Relaxed structures from a DFT study of Mo(HF)(NH) adsorbed on Mo/N-terminated β-Mo2N(001)

They can include metastable forms and reference structures, such as a clean host or a free molecule. Learned potentials proposed many of the starting structures, and made any amorphous part.

A slab (FH2Mo73N37), relaxed in rev-vdW-DF2 with the first 72 atoms held:
113
Lattice="12.0037 0 0 -3.0009 9.0027 0 0 0 27.5" pbc="T T F"
Mo 1.511 1.5 6
Mo 7.512 1.5 6
Mo -1.49 4.501 6
Mo 4.511 4.501 6
Mo 1.51 7.502 6
Mo 7.512 7.502 6
N 0.01 0 6.094
N 6.012 0 6.094
N 3.011 3.001 6.094
N 9.013 3.001 6.094
N 0.01 6.002 6.094
N 6.012 6.002 6.094
Mo 4.511 1.5 6.189
Mo 10.513 1.5 6.189
Mo 1.511 4.501 6.189
Mo 7.512 4.501 6.189
Mo -1.49 7.502 6.189
Mo 4.511 7.502 6.189
Mo 3.011 0 7.997
Mo 9.013 0 7.997
Mo 0.01 3.001 7.997
Mo 6.012 3.001 7.997
Mo 3.011 6.002 7.997
Mo 9.013 6.002 7.997
N 1.511 1.5 8.091
N 7.512 1.5 8.091
N -1.49 4.501 8.091
N 4.511 4.501 8.091
N 1.51 7.502 8.091
N 7.512 7.502 8.091
Mo 0.01 0 8.185
Mo 6.012 0 8.185
Mo 3.011 3.001 8.185
Mo 9.013 3.001 8.185
Mo 0.01 6.002 8.185
Mo 6.012 6.002 8.185
Mo 4.511 1.5 9.993
Mo 10.513 1.5 9.993
Mo 1.511 4.501 9.993
Mo 7.512 4.501 9.993
Mo -1.49 7.502 9.993
Mo 4.511 7.502 9.993
N 3.011 0 10.088
N 9.013 0 10.088
N 0.01 3.001 10.088
N 6.012 3.001 10.088
N 3.011 6.002 10.088
N 9.013 6.002 10.088
Mo 1.511 1.5 10.182
Mo 7.512 1.5 10.182
Mo -1.49 4.501 10.182
Mo 4.511 4.501 10.182
Mo 1.51 7.502 10.182
Mo 7.512 7.502 10.182
Mo 0.01 0 11.99
Mo 6.012 0 11.99
Mo 3.011 3.001 11.99
Mo 9.013 3.001 11.99
Mo 0.01 6.002 11.99
Mo 6.012 6.002 11.99
N 4.511 1.5 12.084
N 10.513 1.5 12.084
N 1.511 4.501 12.084
N 7.512 4.501 12.084
N -1.49 7.502 12.084
N 4.511 7.502 12.084
Mo 3.011 0 12.178
Mo 9.013 0 12.178
Mo 0.01 3.001 12.178
Mo 6.012 3.001 12.178
Mo 3.011 6.002 12.178
Mo 9.013 6.002 12.178
N 3.016 2.996 14.046
N 0.008 6.016 14.035
N 6.007 6.007 14.047
N 11.995 0.013 14.053
Mo 1.56 1.499 14.134
N 9.01 3.008 14.055
Mo -1.497 4.52 14.116
Mo 4.504 4.512 14.09
N 3.015 8.996 14.068
Mo 10.433 1.438 14.223
Mo 7.527 1.492 14.168
Mo 1.55 4.554 14.224
Mo -1.506 7.533 14.245
Mo 1.531 7.461 14.178
Mo 7.496 7.501 14.164
Mo 4.489 1.496 14.272
Mo 7.514 4.502 14.258
Mo 4.526 7.517 14.267
Mo -0.001 0.015 16.042
Mo 9.006 0.002 15.987
Mo -0.005 2.998 16.035
Mo 6.033 2.977 15.974
Mo 6.088 6.03 16.047
Mo 9.006 6.012 15.98
Mo -0.012 8.997 16.003
Mo 5.989 0.021 16.058
Mo 8.975 2.975 16.06
Mo 2.921 3.099 16.14
Mo 2.958 5.842 16.105
Mo 0.091 6.069 16.104
N 4.635 4.492 16.161
N 10.431 4.545 16.218
N 1.53 1.441 16.299
N 7.513 1.471 16.359
N 1.549 7.562 16.359
N 7.52 7.551 16.354
Mo 0.735 4.387 17.829
N 2.661 4.341 17.855
H 10.886 3.097 18.335
H 3.347 4.47 18.606
F -0.946 3.725 19.125

A slab (FH2Mo73N37), relaxed in rev-vdW-DF2 with the first 72 atoms held:
113
Lattice="12.0037 0 0 -3.0009 9.0027 0 0 0 27.5" pbc="T T F"
Mo 1.511 1.5 6
Mo 7.512 1.5 6
Mo -1.49 4.501 6
Mo 4.511 4.501 6
Mo 1.51 7.502 6
Mo 7.512 7.502 6
N 0.01 0 6.094
N 6.012 0 6.094
N 3.011 3.001 6.094
N 9.013 3.001 6.094
N 0.01 6.002 6.094
N 6.012 6.002 6.094
Mo 4.511 1.5 6.189
Mo 10.513 1.5 6.189
Mo 1.511 4.501 6.189
Mo 7.512 4.501 6.189
Mo -1.49 7.502 6.189
Mo 4.511 7.502 6.189
Mo 3.011 0 7.997
Mo 9.013 0 7.997
Mo 0.01 3.001 7.997
Mo 6.012 3.001 7.997
Mo 3.011 6.002 7.997
Mo 9.013 6.002 7.997
N 1.511 1.5 8.091
N 7.512 1.5 8.091
N -1.49 4.501 8.091
N 4.511 4.501 8.091
N 1.51 7.502 8.091
N 7.512 7.502 8.091
Mo 0.01 0 8.185
Mo 6.012 0 8.185
Mo 3.011 3.001 8.185
Mo 9.013 3.001 8.185
Mo 0.01 6.002 8.185
Mo 6.012 6.002 8.185
Mo 4.511 1.5 9.993
Mo 10.513 1.5 9.993
Mo 1.511 4.501 9.993
Mo 7.512 4.501 9.993
Mo -1.49 7.502 9.993
Mo 4.511 7.502 9.993
N 3.011 0 10.088
N 9.013 0 10.088
N 0.01 3.001 10.088
N 6.012 3.001 10.088
N 3.011 6.002 10.088
N 9.013 6.002 10.088
Mo 1.511 1.5 10.182
Mo 7.512 1.5 10.182
Mo -1.49 4.501 10.182
Mo 4.511 4.501 10.182
Mo 1.51 7.502 10.182
Mo 7.512 7.502 10.182
Mo 0.01 0 11.99
Mo 6.012 0 11.99
Mo 3.011 3.001 11.99
Mo 9.013 3.001 11.99
Mo 0.01 6.002 11.99
Mo 6.012 6.002 11.99
N 4.511 1.5 12.084
N 10.513 1.5 12.084
N 1.511 4.501 12.084
N 7.512 4.501 12.084
N -1.49 7.502 12.084
N 4.511 7.502 12.084
Mo 3.011 0 12.178
Mo 9.013 0 12.178
Mo 0.01 3.001 12.178
Mo 6.012 3.001 12.178
Mo 3.011 6.002 12.178
Mo 9.013 6.002 12.178
N 6.017 0.017 14.045
N 3.014 2.992 14.039
N 9.025 2.996 14.044
N -2.972 8.982 14.048
Mo 1.542 1.484 14.129
Mo 7.523 1.512 14.142
Mo 4.508 4.492 14.059
Mo 10.508 4.468 14.107
N 0.017 6 14.074
N 6.003 6.002 14.067
Mo 7.484 7.489 14.148
Mo 1.493 4.498 14.247
Mo 7.52 4.491 14.247
Mo -1.42 7.549 14.238
Mo 1.502 7.536 14.151
Mo 4.487 1.48 14.265
Mo 10.529 1.49 14.253
Mo 4.543 7.516 14.268
Mo -0.006 0.017 16.035
Mo 3.015 0.01 15.989
Mo 2.933 2.957 16.035
Mo -0.036 3.07 15.979
Mo 2.975 6.041 15.955
Mo 9.061 5.954 16.038
Mo 3.019 8.973 16.041
Mo 6.015 8.989 16
Mo 6.071 3.153 16.075
N 4.387 4.527 16.111
Mo -0.024 5.907 16.07
Mo 6.115 5.945 16.142
Mo 8.998 3.038 16.159
N 1.45 1.509 16.321
N 7.519 1.461 16.273
N 1.449 7.503 16.323
N 7.543 7.543 16.312
N -1.37 4.468 17.007
N 6.257 4.54 17.82
Mo 8.161 4.583 17.91
H -1.265 4.463 18.037
H 5.483 4.514 18.49
F 9.212 4.667 19.496

A slab (FH2Mo73N37), relaxed in rev-vdW-DF2 with the first 72 atoms held:
113
Lattice="12.0037 0 0 -3.0009 9.0027 0 0 0 27.5" pbc="T T F"
Mo 1.511 1.5 6
Mo 7.512 1.5 6
Mo -1.49 4.501 6
Mo 4.511 4.501 6
Mo 1.51 7.502 6
Mo 7.512 7.502 6
N 0.01 0 6.094
N 6.012 0 6.094
N 3.011 3.001 6.094
N 9.013 3.001 6.094
N 0.01 6.002 6.094
N 6.012 6.002 6.094
Mo 4.511 1.5 6.189
Mo 10.513 1.5 6.189
Mo 1.511 4.501 6.189
Mo 7.512 4.501 6.189
Mo -1.49 7.502 6.189
Mo 4.511 7.502 6.189
Mo 3.011 0 7.997
Mo 9.013 0 7.997
Mo 0.01 3.001 7.997
Mo 6.012 3.001 7.997
Mo 3.011 6.002 7.997
Mo 9.013 6.002 7.997
N 1.511 1.5 8.091
N 7.512 1.5 8.091
N -1.49 4.501 8.091
N 4.511 4.501 8.091
N 1.51 7.502 8.091
N 7.512 7.502 8.091
Mo 0.01 0 8.185
Mo 6.012 0 8.185
Mo 3.011 3.001 8.185
Mo 9.013 3.001 8.185
Mo 0.01 6.002 8.185
Mo 6.012 6.002 8.185
Mo 4.511 1.5 9.993
Mo 10.513 1.5 9.993
Mo 1.511 4.501 9.993
Mo 7.512 4.501 9.993
Mo -1.49 7.502 9.993
Mo 4.511 7.502 9.993
N 3.011 0 10.088
N 9.013 0 10.088
N 0.01 3.001 10.088
N 6.012 3.001 10.088
N 3.011 6.002 10.088
N 9.013 6.002 10.088
Mo 1.511 1.5 10.182
Mo 7.512 1.5 10.182
Mo -1.49 4.501 10.182
Mo 4.511 4.501 10.182
Mo 1.51 7.502 10.182
Mo 7.512 7.502 10.182
Mo 0.01 0 11.99
Mo 6.012 0 11.99
Mo 3.011 3.001 11.99
Mo 9.013 3.001 11.99
Mo 0.01 6.002 11.99
Mo 6.012 6.002 11.99
N 4.511 1.5 12.084
N 10.513 1.5 12.084
N 1.511 4.501 12.084
N 7.512 4.501 12.084
N -1.49 7.502 12.084
N 4.511 7.502 12.084
Mo 3.011 0 12.178
Mo 9.013 0 12.178
Mo 0.01 3.001 12.178
Mo 6.012 3.001 12.178
Mo 3.011 6.002 12.178
Mo 9.013 6.002 12.178
N 0.005 5.996 14.036
N 5.999 6.019 14.037
N -2.98 8.993 14.047
N 5.993 0.015 14.068
Mo 7.518 1.522 14.09
N 3.019 3.008 14.055
N 9.01 2.989 14.09
Mo -1.484 4.484 14.104
Mo 4.52 4.527 14.143
Mo 7.485 7.5 14.11
Mo 1.528 1.49 14.153
Mo 7.497 4.485 14.245
Mo 1.495 7.505 14.15
Mo 4.51 7.535 14.249
Mo 4.487 1.483 14.263
Mo 10.487 1.474 14.256
Mo 1.519 4.508 14.257
Mo -1.446 7.54 14.25
Mo 0.016 0.02 16.036
Mo 8.958 0.067 15.99
Mo 0.001 3.006 15.966
Mo 0.065 6.018 16.031
Mo 3.017 6.01 15.982
Mo 0.015 8.999 15.977
Mo 6.077 0.035 16.058
Mo 6.035 2.947 16.084
Mo 2.947 3.009 16.051
Mo 8.837 3.006 16.148
Mo 6.122 5.926 16.111
Mo 9.027 5.982 16.065
N -1.448 4.461 16.206
N 7.441 7.614 16.234
N 1.512 1.482 16.344
N 4.475 4.489 16.254
N 1.541 7.538 16.325
N 7.517 1.413 16.929
Mo 7.454 4.611 17.88
H 7.468 1.428 17.964
N 8.841 5.835 18.107
F 6.052 3.229 18.28
H 9.436 6.257 18.824

A slab (FH2Mo73N37), relaxed in rev-vdW-DF2 with the first 72 atoms held:
113
Lattice="12.0037 0 0 -3.0009 9.0027 0 0 0 27.5" pbc="T T F"
Mo 1.511 1.5 6
Mo 7.512 1.5 6
Mo -1.49 4.501 6
Mo 4.511 4.501 6
Mo 1.51 7.502 6
Mo 7.512 7.502 6
N 0.01 0 6.094
N 6.012 0 6.094
N 3.011 3.001 6.094
N 9.013 3.001 6.094
N 0.01 6.002 6.094
N 6.012 6.002 6.094
Mo 4.511 1.5 6.189
Mo 10.513 1.5 6.189
Mo 1.511 4.501 6.189
Mo 7.512 4.501 6.189
Mo -1.49 7.502 6.189
Mo 4.511 7.502 6.189
Mo 3.011 0 7.997
Mo 9.013 0 7.997
Mo 0.01 3.001 7.997
Mo 6.012 3.001 7.997
Mo 3.011 6.002 7.997
Mo 9.013 6.002 7.997
N 1.511 1.5 8.091
N 7.512 1.5 8.091
N -1.49 4.501 8.091
N 4.511 4.501 8.091
N 1.51 7.502 8.091
N 7.512 7.502 8.091
Mo 0.01 0 8.185
Mo 6.012 0 8.185
Mo 3.011 3.001 8.185
Mo 9.013 3.001 8.185
Mo 0.01 6.002 8.185
Mo 6.012 6.002 8.185
Mo 4.511 1.5 9.993
Mo 10.513 1.5 9.993
Mo 1.511 4.501 9.993
Mo 7.512 4.501 9.993
Mo -1.49 7.502 9.993
Mo 4.511 7.502 9.993
N 3.011 0 10.088
N 9.013 0 10.088
N 0.01 3.001 10.088
N 6.012 3.001 10.088
N 3.011 6.002 10.088
N 9.013 6.002 10.088
Mo 1.511 1.5 10.182
Mo 7.512 1.5 10.182
Mo -1.49 4.501 10.182
Mo 4.511 4.501 10.182
Mo 1.51 7.502 10.182
Mo 7.512 7.502 10.182
Mo 0.01 0 11.99
Mo 6.012 0 11.99
Mo 3.011 3.001 11.99
Mo 9.013 3.001 11.99
Mo 0.01 6.002 11.99
Mo 6.012 6.002 11.99
N 4.511 1.5 12.084
N 10.513 1.5 12.084
N 1.511 4.501 12.084
N 7.512 4.501 12.084
N -1.49 7.502 12.084
N 4.511 7.502 12.084
Mo 3.011 0 12.178
Mo 9.013 0 12.178
Mo 0.01 3.001 12.178
Mo 6.012 3.001 12.178
Mo 3.011 6.002 12.178
Mo 9.013 6.002 12.178
N 0.005 0.006 14.046
N 6.01 0.015 14.035
N 6.017 5.998 14.047
N 2.992 3.014 14.053
N 9.017 2.995 14.068
Mo 4.561 4.5 14.137
N 0.008 6.009 14.056
Mo 1.504 7.521 14.117
Mo 7.506 7.514 14.086
Mo 1.494 1.499 14.165
Mo 4.497 1.532 14.245
Mo 7.532 1.46 14.178
Mo 1.43 4.439 14.223
Mo -1.476 4.492 14.168
Mo 4.552 7.556 14.224
Mo 10.528 1.515 14.267
Mo 7.488 4.495 14.272
Mo -1.487 7.503 14.257
Mo 0.088 0.029 16.047
Mo 3.004 0.01 15.981
Mo 0.004 3.002 15.987
Mo 3.001 3.017 16.042
Mo 5.991 2.995 16.004
Mo 2.995 5.999 16.035
Mo 9.034 5.978 15.972
Mo 6.093 0.063 16.105
Mo 8.991 3.021 16.058
Mo -0.028 5.978 16.06
Mo 5.921 6.099 16.141
Mo 5.96 8.843 16.105
N 1.43 7.546 16.22
N 7.636 7.493 16.155
N 4.531 4.442 16.302
N 1.52 1.55 16.355
N 7.55 1.559 16.358
N -1.489 4.472 16.358
Mo 3.743 7.387 17.83
N 5.668 7.345 17.854
H 1.899 6.095 18.33
H 6.354 7.47 18.606
F 2.068 6.721 19.125

A slab (FH2Mo73N37), relaxed in rev-vdW-DF2 with the first 72 atoms held:
113
Lattice="12.0037 0 0 -3.0009 9.0027 0 0 0 27.5" pbc="T T F"
Mo 1.511 1.5 6
Mo 7.512 1.5 6
Mo -1.49 4.501 6
Mo 4.511 4.501 6
Mo 1.51 7.502 6
Mo 7.512 7.502 6
N 0.01 0 6.094
N 6.012 0 6.094
N 3.011 3.001 6.094
N 9.013 3.001 6.094
N 0.01 6.002 6.094
N 6.012 6.002 6.094
Mo 4.511 1.5 6.189
Mo 10.513 1.5 6.189
Mo 1.511 4.501 6.189
Mo 7.512 4.501 6.189
Mo -1.49 7.502 6.189
Mo 4.511 7.502 6.189
Mo 3.011 0 7.997
Mo 9.013 0 7.997
Mo 0.01 3.001 7.997
Mo 6.012 3.001 7.997
Mo 3.011 6.002 7.997
Mo 9.013 6.002 7.997
N 1.511 1.5 8.091
N 7.512 1.5 8.091
N -1.49 4.501 8.091
N 4.511 4.501 8.091
N 1.51 7.502 8.091
N 7.512 7.502 8.091
Mo 0.01 0 8.185
Mo 6.012 0 8.185
Mo 3.011 3.001 8.185
Mo 9.013 3.001 8.185
Mo 0.01 6.002 8.185
Mo 6.012 6.002 8.185
Mo 4.511 1.5 9.993
Mo 10.513 1.5 9.993
Mo 1.511 4.501 9.993
Mo 7.512 4.501 9.993
Mo -1.49 7.502 9.993
Mo 4.511 7.502 9.993
N 3.011 0 10.088
N 9.013 0 10.088
N 0.01 3.001 10.088
N 6.012 3.001 10.088
N 3.011 6.002 10.088
N 9.013 6.002 10.088
Mo 1.511 1.5 10.182
Mo 7.512 1.5 10.182
Mo -1.49 4.501 10.182
Mo 4.511 4.501 10.182
Mo 1.51 7.502 10.182
Mo 7.512 7.502 10.182
Mo 0.01 0 11.99
Mo 6.012 0 11.99
Mo 3.011 3.001 11.99
Mo 9.013 3.001 11.99
Mo 0.01 6.002 11.99
Mo 6.012 6.002 11.99
N 4.511 1.5 12.084
N 10.513 1.5 12.084
N 1.511 4.501 12.084
N 7.512 4.501 12.084
N -1.49 7.502 12.084
N 4.511 7.502 12.084
Mo 3.011 0 12.178
Mo 9.013 0 12.178
Mo 0.01 3.001 12.178
Mo 6.012 3.001 12.178
Mo 3.011 6.002 12.178
Mo 9.013 6.002 12.178
N 11.995 0.021 14.048
N -0.003 6.007 14.044
N 6.009 6.011 14.039
N 3.006 8.986 14.045
Mo 1.54 1.514 14.149
N 3.02 3.001 14.067
N 9.006 3.002 14.074
Mo -1.485 4.534 14.107
Mo 4.515 4.511 14.06
Mo 1.499 7.49 14.143
Mo 7.481 7.518 14.129
Mo 7.521 1.467 14.151
Mo 10.443 1.454 14.238
Mo 1.502 4.512 14.247
Mo 7.53 4.504 14.247
Mo 4.48 1.486 14.268
Mo -1.507 7.513 14.254
Mo 4.536 7.523 14.265
Mo 3.007 0.015 15.999
Mo 6.003 0.03 16.041
Mo -0.038 3.049 16.038
Mo 6.048 2.961 15.955
Mo 9.057 5.934 15.98
Mo 6.089 6.045 16.035
Mo -2.975 8.986 16.035
Mo 6.007 8.993 15.989
Mo 2.908 3.058 16.142
Mo 9.047 3.096 16.07
N 4.636 4.476 16.113
Mo 2.952 5.849 16.075
Mo 0.024 5.966 16.159
N 1.48 1.46 16.312
N 7.574 1.5 16.322
N 1.504 7.542 16.274
N 7.572 7.494 16.321
N 10.392 4.536 17.006
N 2.765 4.464 17.82
Mo 0.86 4.421 17.91
H 10.286 4.542 18.036
H 3.538 4.488 18.491
F -0.192 4.338 19.495
